Relaxed structures from a DFT study of octafluorocyclobutane adsorbed on TiN(111), with a full layer of O in the places of the next N

They can include metastable forms and reference structures, such as a clean host or a free molecule. Learned potentials proposed many of the starting structures, and made any amorphous part.

A slab (C4F8N36O24Ti48), relaxed in r2SCAN+rVV10 with the first 48 atoms held:
120
Lattice="10.3475 0 0 -5.1737 8.9612 0 0 0 30" pbc="T T F"
O 1.725 0 5
O 6.898 0 5
O -0.862 1.494 5
O 4.311 1.494 5
O 1.725 2.987 5
O 6.898 2.987 5
O -0.862 4.481 5
O 4.311 4.481 5
O -3.449 5.974 5
O 1.725 5.974 5
O -0.862 7.468 5
O 4.311 7.468 5
Ti 3.449 0 5.95
Ti 8.623 0 5.95
Ti 0.862 1.494 5.95
Ti 6.036 1.494 5.95
Ti -1.725 2.987 5.95
Ti 3.449 2.987 5.95
Ti 0.862 4.481 5.95
Ti 6.036 4.481 5.95
Ti -1.725 5.974 5.95
Ti 3.449 5.974 5.95
Ti -4.311 7.468 5.95
Ti 0.862 7.468 5.95
N 0 0 7.17
N 5.174 0 7.17
N 2.587 1.494 7.17
N 7.761 1.494 7.17
N 0 2.987 7.17
N 5.174 2.987 7.17
N -2.587 4.481 7.17
N 2.587 4.481 7.17
N 0 5.974 7.17
N 5.174 5.974 7.17
N -2.587 7.468 7.17
N 2.587 7.468 7.17
Ti 1.725 0 8.389
Ti 6.898 0 8.389
Ti -0.862 1.494 8.389
Ti 4.311 1.494 8.389
Ti 1.725 2.987 8.389
Ti 6.898 2.987 8.389
Ti -0.862 4.481 8.389
Ti 4.311 4.481 8.389
Ti -3.449 5.974 8.389
Ti 1.725 5.974 8.389
Ti -0.862 7.468 8.389
Ti 4.311 7.468 8.389
N 3.45 0.002 9.609
N 8.623 0.002 9.609
N 0.863 1.495 9.609
N 6.037 1.496 9.609
N -1.724 2.989 9.609
N 3.45 2.989 9.61
N 0.864 4.482 9.61
N 6.037 4.482 9.61
N -1.724 5.975 9.609
N 3.45 5.975 9.61
N -4.311 7.469 9.609
N 0.863 7.469 9.609
Ti 0.001 0.002 10.818
Ti 5.175 0.003 10.817
Ti 2.587 1.496 10.819
Ti 7.762 1.497 10.818
Ti 0.001 2.99 10.821
Ti 5.175 2.99 10.82
Ti -2.585 4.483 10.821
Ti 2.588 4.483 10.822
Ti 0.001 5.976 10.82
Ti 5.175 5.976 10.82
Ti -2.586 7.469 10.818
Ti 2.588 7.47 10.819
N 1.726 0.002 12.057
N 6.899 0.004 12.057
N -0.86 1.497 12.058
N 4.313 1.496 12.057
N 1.726 2.99 12.06
N 6.9 2.99 12.059
N -0.861 4.484 12.06
N 4.313 4.484 12.061
N -3.448 5.977 12.059
N 1.726 5.977 12.059
N -0.861 7.47 12.057
N 4.313 7.47 12.058
Ti 3.459 0.012 13.3
Ti 8.633 0.015 13.3
Ti 0.871 1.508 13.303
Ti 6.045 1.507 13.303
Ti -1.717 3.002 13.302
Ti 3.456 3.001 13.303
Ti 0.869 4.494 13.303
Ti 6.042 4.494 13.303
Ti -1.718 5.986 13.303
Ti 3.457 5.987 13.305
Ti -4.303 7.481 13.302
Ti 0.871 7.48 13.301
O 0.001 0.002 14.229
O 5.175 0.001 14.227
O 2.589 1.49 14.222
O 7.761 1.494 14.228
O 0.001 2.986 14.23
O 5.176 2.985 14.227
O -2.586 4.483 14.23
O 2.588 4.483 14.233
O 0 5.981 14.226
O 5.175 5.978 14.23
O -2.586 7.47 14.228
O 2.587 7.475 14.221
F 2.333 2.612 16.775
F 4.402 4.281 16.754
F 0.676 4.688 16.776
F 2.744 6.358 16.779
C 2.423 3.377 17.866
C 3.651 4.362 17.856
C 1.438 4.604 17.869
C 2.666 5.589 17.868
F 4.421 4.277 18.943
F 2.348 2.622 18.965
F 0.681 4.687 18.965
F 2.755 6.341 18.968

A slab (C4F8N36O24Ti48), relaxed in r2SCAN+rVV10 with the first 48 atoms held:
120
Lattice="10.3475 0 0 -5.1737 8.9612 0 0 0 30" pbc="T T F"
O 1.725 0 5
O 6.898 0 5
O -0.862 1.494 5
O 4.311 1.494 5
O 1.725 2.987 5
O 6.898 2.987 5
O -0.862 4.481 5
O 4.311 4.481 5
O -3.449 5.974 5
O 1.725 5.974 5
O -0.862 7.468 5
O 4.311 7.468 5
Ti 3.449 0 5.95
Ti 8.623 0 5.95
Ti 0.862 1.494 5.95
Ti 6.036 1.494 5.95
Ti -1.725 2.987 5.95
Ti 3.449 2.987 5.95
Ti 0.862 4.481 5.95
Ti 6.036 4.481 5.95
Ti -1.725 5.974 5.95
Ti 3.449 5.974 5.95
Ti -4.311 7.468 5.95
Ti 0.862 7.468 5.95
N 0 0 7.17
N 5.174 0 7.17
N 2.587 1.494 7.17
N 7.761 1.494 7.17
N 0 2.987 7.17
N 5.174 2.987 7.17
N -2.587 4.481 7.17
N 2.587 4.481 7.17
N 0 5.974 7.17
N 5.174 5.974 7.17
N -2.587 7.468 7.17
N 2.587 7.468 7.17
Ti 1.725 0 8.389
Ti 6.898 0 8.389
Ti -0.862 1.494 8.389
Ti 4.311 1.494 8.389
Ti 1.725 2.987 8.389
Ti 6.898 2.987 8.389
Ti -0.862 4.481 8.389
Ti 4.311 4.481 8.389
Ti -3.449 5.974 8.389
Ti 1.725 5.974 8.389
Ti -0.862 7.468 8.389
Ti 4.311 7.468 8.389
N 3.45 0.001 9.609
N 8.624 0.001 9.609
N 0.863 1.495 9.609
N 6.037 1.495 9.609
N -1.724 2.989 9.609
N 3.45 2.989 9.609
N 0.863 4.483 9.609
N 6.037 4.482 9.609
N -1.724 5.976 9.609
N 3.45 5.976 9.61
N -4.31 7.469 9.609
N 0.864 7.469 9.609
Ti 0.002 0.003 10.82
Ti 5.175 0.002 10.82
Ti 2.588 1.496 10.818
Ti 7.762 1.496 10.818
Ti 0.001 2.99 10.818
Ti 5.175 2.99 10.817
Ti -2.586 4.484 10.818
Ti 2.588 4.483 10.819
Ti 0.001 5.978 10.82
Ti 5.175 5.977 10.82
Ti -2.585 7.47 10.821
Ti 2.588 7.47 10.821
N 1.726 0.003 12.059
N 6.9 0.002 12.059
N -0.86 1.497 12.058
N 4.313 1.496 12.058
N 1.726 2.989 12.057
N 6.899 2.991 12.056
N -0.861 4.484 12.057
N 4.313 4.483 12.058
N -3.448 5.977 12.059
N 1.726 5.977 12.059
N -0.86 7.47 12.06
N 4.313 7.47 12.06
Ti 3.456 0.011 13.302
Ti 8.63 0.012 13.302
Ti 0.87 1.506 13.303
Ti 6.043 1.504 13.3
Ti -1.715 3.001 13.3
Ti 3.459 2.998 13.301
Ti 0.87 4.495 13.301
Ti 6.044 4.493 13.303
Ti -1.718 5.988 13.302
Ti 3.456 5.987 13.303
Ti -4.306 7.48 13.303
Ti 0.869 7.48 13.305
O 0.001 0.005 14.227
O 5.175 0.004 14.229
O 2.588 1.496 14.228
O 7.761 1.501 14.219
O 0.001 2.989 14.227
O 5.175 2.988 14.228
O -2.586 4.481 14.228
O 2.587 4.477 14.22
O 0.001 5.974 14.229
O 5.175 5.973 14.228
O -2.587 7.469 14.23
O 2.591 7.47 14.231
F 8.067 0.348 16.722
F 2.893 5.646 16.736
F 0.962 7.477 16.833
F 4.813 7.478 16.827
C 2.892 6.369 17.86
C 1.779 7.482 17.89
C 4.004 7.482 17.889
C 2.892 8.594 17.851
F 8.065 0.446 18.909
F 2.892 5.564 18.923
F 1.067 7.486 19.02
F 4.722 7.487 19.015

A slab (C4F8N36O24Ti48), relaxed in r2SCAN+rVV10 with the first 48 atoms held:
120
Lattice="10.3475 0 0 -5.1737 8.9612 0 0 0 30" pbc="T T F"
O 1.725 0 5
O 6.898 0 5
O -0.862 1.494 5
O 4.311 1.494 5
O 1.725 2.987 5
O 6.898 2.987 5
O -0.862 4.481 5
O 4.311 4.481 5
O -3.449 5.974 5
O 1.725 5.974 5
O -0.862 7.468 5
O 4.311 7.468 5
Ti 3.449 0 5.95
Ti 8.623 0 5.95
Ti 0.862 1.494 5.95
Ti 6.036 1.494 5.95
Ti -1.725 2.987 5.95
Ti 3.449 2.987 5.95
Ti 0.862 4.481 5.95
Ti 6.036 4.481 5.95
Ti -1.725 5.974 5.95
Ti 3.449 5.974 5.95
Ti -4.311 7.468 5.95
Ti 0.862 7.468 5.95
N 0 0 7.17
N 5.174 0 7.17
N 2.587 1.494 7.17
N 7.761 1.494 7.17
N 0 2.987 7.17
N 5.174 2.987 7.17
N -2.587 4.481 7.17
N 2.587 4.481 7.17
N 0 5.974 7.17
N 5.174 5.974 7.17
N -2.587 7.468 7.17
N 2.587 7.468 7.17
Ti 1.725 0 8.389
Ti 6.898 0 8.389
Ti -0.862 1.494 8.389
Ti 4.311 1.494 8.389
Ti 1.725 2.987 8.389
Ti 6.898 2.987 8.389
Ti -0.862 4.481 8.389
Ti 4.311 4.481 8.389
Ti -3.449 5.974 8.389
Ti 1.725 5.974 8.389
Ti -0.862 7.468 8.389
Ti 4.311 7.468 8.389
N 3.45 0.001 9.609
N 8.624 0.002 9.609
N 0.863 1.495 9.61
N 6.037 1.495 9.609
N -1.724 2.989 9.609
N 3.45 2.988 9.609
N 0.863 4.482 9.609
N 6.037 4.482 9.609
N -1.724 5.976 9.609
N 3.45 5.976 9.609
N -4.311 7.47 9.609
N 0.863 7.469 9.609
Ti 0.001 0.003 10.822
Ti 5.175 0.003 10.82
Ti 2.588 1.495 10.82
Ti 7.763 1.496 10.821
Ti 0.001 2.99 10.819
Ti 5.176 2.989 10.818
Ti -2.586 4.483 10.819
Ti 2.588 4.483 10.816
Ti 0.001 5.977 10.818
Ti 5.175 5.977 10.819
Ti -2.586 7.471 10.821
Ti 2.589 7.471 10.819
N 1.726 0.002 12.06
N 6.9 0.003 12.059
N -0.861 1.496 12.06
N 4.313 1.496 12.058
N 1.726 2.99 12.057
N 6.9 2.989 12.058
N -0.861 4.484 12.058
N 4.313 4.482 12.056
N -3.448 5.976 12.059
N 1.726 5.976 12.057
N -0.861 7.47 12.059
N 4.313 7.471 12.059
Ti 3.454 0.012 13.304
Ti 8.629 0.013 13.305
Ti 0.869 1.504 13.301
Ti 6.042 1.505 13.302
Ti -1.716 2.997 13.301
Ti 3.457 2.999 13.3
Ti 0.87 4.494 13.302
Ti 6.046 4.492 13.303
Ti -1.718 5.986 13.302
Ti 3.457 5.988 13.301
Ti -4.304 7.48 13.302
Ti 0.867 7.482 13.301
O 0.001 0.002 14.232
O 5.174 0.001 14.23
O 2.59 1.499 14.225
O 7.761 1.496 14.23
O 0.003 2.994 14.222
O 5.174 2.99 14.228
O -2.586 4.481 14.229
O 2.588 4.483 14.227
O 0.002 5.975 14.228
O 5.172 5.97 14.222
O -2.586 7.468 14.23
O 2.586 7.465 14.224
F 1.84 0.367 16.766
F -0.379 1.829 16.762
F 5.546 7.114 16.775
F 3.326 8.577 16.784
C 1.091 0.218 17.862
C -0.222 1.086 17.861
C 5.397 7.867 17.869
C 4.084 8.735 17.872
F 1.84 0.375 18.956
F -0.371 1.841 18.952
F 5.554 7.12 18.964
F 3.344 8.587 18.973

A slab (C4F8N36O24Ti48), relaxed in rev-vdW-DF2 with the first 48 atoms held:
120
Lattice="10.362 0 0 -5.181 8.9737 0 0 0 30.042" pbc="T T F"
O 1.727 0 5.007
O 6.908 0 5.007
O -0.863 1.496 5.007
O 4.317 1.496 5.007
O 1.727 2.991 5.007
O 6.908 2.991 5.007
O -0.863 4.487 5.007
O 4.317 4.487 5.007
O -3.454 5.982 5.007
O 1.727 5.982 5.007
O -0.863 7.479 5.007
O 4.317 7.479 5.007
Ti 3.454 0 5.958
Ti 8.635 0 5.958
Ti 0.863 1.496 5.958
Ti 6.045 1.496 5.958
Ti -1.727 2.991 5.958
Ti 3.454 2.991 5.958
Ti 0.863 4.487 5.958
Ti 6.045 4.487 5.958
Ti -1.727 5.982 5.958
Ti 3.454 5.982 5.958
Ti -4.317 7.479 5.958
Ti 0.863 7.479 5.958
N 0 0 7.18
N 5.181 0 7.18
N 2.591 1.496 7.18
N 7.772 1.496 7.18
N 0 2.991 7.18
N 5.181 2.991 7.18
N -2.591 4.487 7.18
N 2.591 4.487 7.18
N 0 5.982 7.18
N 5.181 5.982 7.18
N -2.591 7.479 7.18
N 2.591 7.479 7.18
Ti 1.727 0 8.401
Ti 6.908 0 8.401
Ti -0.863 1.496 8.401
Ti 4.317 1.496 8.401
Ti 1.727 2.991 8.401
Ti 6.908 2.991 8.401
Ti -0.863 4.487 8.401
Ti 4.317 4.487 8.401
Ti -3.454 5.982 8.401
Ti 1.727 5.982 8.401
Ti -0.863 7.479 8.401
Ti 4.317 7.479 8.401
N 3.455 0.001 9.622
N 8.636 0.002 9.622
N 0.864 1.497 9.622
N 6.045 1.497 9.622
N -1.726 2.993 9.622
N 3.455 2.993 9.622
N 0.865 4.489 9.622
N 6.045 4.489 9.622
N -1.726 5.984 9.622
N 3.455 5.984 9.622
N -4.317 7.479 9.622
N 0.865 7.479 9.622
Ti 0.002 0.003 10.835
Ti 5.183 0.003 10.832
Ti 2.592 1.498 10.834
Ti 7.773 1.499 10.833
Ti 0.002 2.995 10.833
Ti 5.182 2.994 10.834
Ti -2.589 4.49 10.835
Ti 2.593 4.49 10.835
Ti 0.002 5.985 10.835
Ti 5.183 5.985 10.835
Ti -2.589 7.481 10.835
Ti 2.593 7.481 10.835
N 1.729 0.003 12.073
N 6.909 0.002 12.072
N -0.862 1.498 12.072
N 4.319 1.498 12.072
N 1.728 2.994 12.073
N 6.91 2.992 12.072
N -0.862 4.489 12.073
N 4.319 4.489 12.073
N -3.452 5.985 12.073
N 1.728 5.985 12.073
N -0.862 7.48 12.073
N 4.319 7.481 12.073
Ti 3.46 0.01 13.319
Ti 8.642 0.008 13.321
Ti 0.871 1.506 13.32
Ti 6.051 1.506 13.32
Ti -1.72 3.002 13.319
Ti 3.462 3.005 13.32
Ti 0.87 4.498 13.319
Ti 6.05 4.498 13.314
Ti -1.723 5.993 13.322
Ti 3.46 5.993 13.314
Ti -4.312 7.489 13.313
Ti 0.869 7.487 13.319
O -0.001 0.005 14.25
O 5.182 0.002 14.254
O 2.592 1.497 14.255
O 7.773 1.496 14.253
O 0.001 2.992 14.254
O 5.183 2.989 14.25
O -2.589 4.486 14.253
O 2.591 4.487 14.254
O 0 5.984 14.255
O 5.183 5.983 14.259
O -2.588 7.48 14.254
O 2.591 7.482 14.253
F 4.604 4.376 16.82
F 5.845 7.576 16.811
F 6.951 5.674 17.006
F 3.497 6.278 17.002
C 4.55 5.563 17.447
C 5.898 6.392 17.445
C 4.612 5.481 19.025
C 5.834 6.483 19.023
F 4.951 4.253 19.465
F 5.494 7.714 19.455
F 3.515 5.915 19.666
F -3.431 6.054 19.667

A slab (C4F8N36O24Ti48), relaxed in vdW-DF2 with the first 48 atoms held:
120
Lattice="10.6041 0 0 -5.3021 9.1834 0 0 0 30.744" pbc="T T F"
O 1.768 0 5.124
O 7.069 0 5.124
O -0.883 1.531 5.124
O 4.418 1.531 5.124
O 1.768 3.061 5.124
O 7.069 3.061 5.124
O -0.883 4.592 5.124
O 4.418 4.592 5.124
O -3.535 6.122 5.124
O 1.768 6.122 5.124
O -0.883 7.653 5.124
O 4.418 7.653 5.124
Ti 3.534 0 6.098
Ti 8.837 0 6.098
Ti 0.883 1.531 6.098
Ti 6.186 1.531 6.098
Ti -1.768 3.061 6.098
Ti 3.534 3.061 6.098
Ti 0.883 4.592 6.098
Ti 6.186 4.592 6.098
Ti -1.768 6.122 6.098
Ti 3.534 6.122 6.098
Ti -4.418 7.653 6.098
Ti 0.883 7.653 6.098
N 0 0 7.348
N 5.302 0 7.348
N 2.651 1.531 7.348
N 7.953 1.531 7.348
N 0 3.061 7.348
N 5.302 3.061 7.348
N -2.651 4.592 7.348
N 2.651 4.592 7.348
N 0 6.122 7.348
N 5.302 6.122 7.348
N -2.651 7.653 7.348
N 2.651 7.653 7.348
Ti 1.768 0 8.597
Ti 7.069 0 8.597
Ti -0.883 1.531 8.597
Ti 4.418 1.531 8.597
Ti 1.768 3.061 8.597
Ti 7.069 3.061 8.597
Ti -0.883 4.592 8.597
Ti 4.418 4.592 8.597
Ti -3.535 6.122 8.597
Ti 1.768 6.122 8.597
Ti -0.883 7.653 8.597
Ti 4.418 7.653 8.597
N 3.535 0.001 9.832
N 8.837 0.002 9.832
N 0.885 4.593 9.832
N 6.186 4.593 9.832
N 0.884 1.532 9.852
N 6.186 1.532 9.852
N -1.766 3.063 9.852
N 3.535 3.062 9.852
N -1.767 6.124 9.852
N 3.535 6.124 9.852
N -4.417 7.654 9.852
N 0.885 7.654 9.852
Ti 5.273 0.002 11.086
Ti 10.576 0.003 11.088
Ti 2.667 1.506 11.087
Ti 7.969 1.508 11.088
Ti 0.017 3.091 11.09
Ti 5.318 3.091 11.092
Ti 2.622 4.595 11.089
Ti 7.924 4.595 11.088
Ti 0.017 6.099 11.089
Ti 5.319 6.099 11.089
Ti -2.635 7.682 11.093
Ti 2.668 7.683 11.091
N 7.082 0.002 12.35
N 7.065 3.073 12.349
N 1.782 0.003 12.35
N 4.412 1.521 12.353
N 9.715 1.522 12.352
N 1.762 3.074 12.35
N -0.87 4.594 12.351
N 4.432 4.594 12.351
N 1.761 6.113 12.353
N 7.064 6.113 12.353
N -0.889 7.666 12.351
N 4.413 7.667 12.35
Ti 0.887 1.54 13.569
Ti 6.189 1.541 13.57
Ti -1.762 3.07 13.57
Ti 3.542 3.071 13.573
Ti -1.767 6.132 13.573
Ti 3.538 6.131 13.565
Ti -4.412 7.66 13.566
Ti 0.889 7.661 13.57
Ti 3.54 0.011 13.787
Ti 8.843 0.009 13.79
Ti 0.889 4.603 13.788
Ti 6.192 4.601 13.776
O 5.289 0.001 14.569
O 10.59 0.005 14.566
O 2.658 1.521 14.57
O 7.96 1.519 14.569
O 0.01 3.078 14.567
O 5.312 3.075 14.564
O 2.637 4.592 14.569
O 7.941 4.591 14.567
O 0.007 6.112 14.57
O 5.309 6.111 14.572
O -2.64 7.67 14.568
O 2.659 7.672 14.566
F 5.899 7.778 17.149
F 4.659 4.519 17.173
F 3.539 6.448 17.243
F 7.015 5.849 17.279
C 4.59 5.746 17.759
C 5.956 6.563 17.762
C 4.607 5.717 19.349
C 5.911 6.627 19.351
F 5.69 7.884 19.832
F 4.819 4.47 19.862
F 3.518 6.279 19.941
F 6.989 6.078 19.974
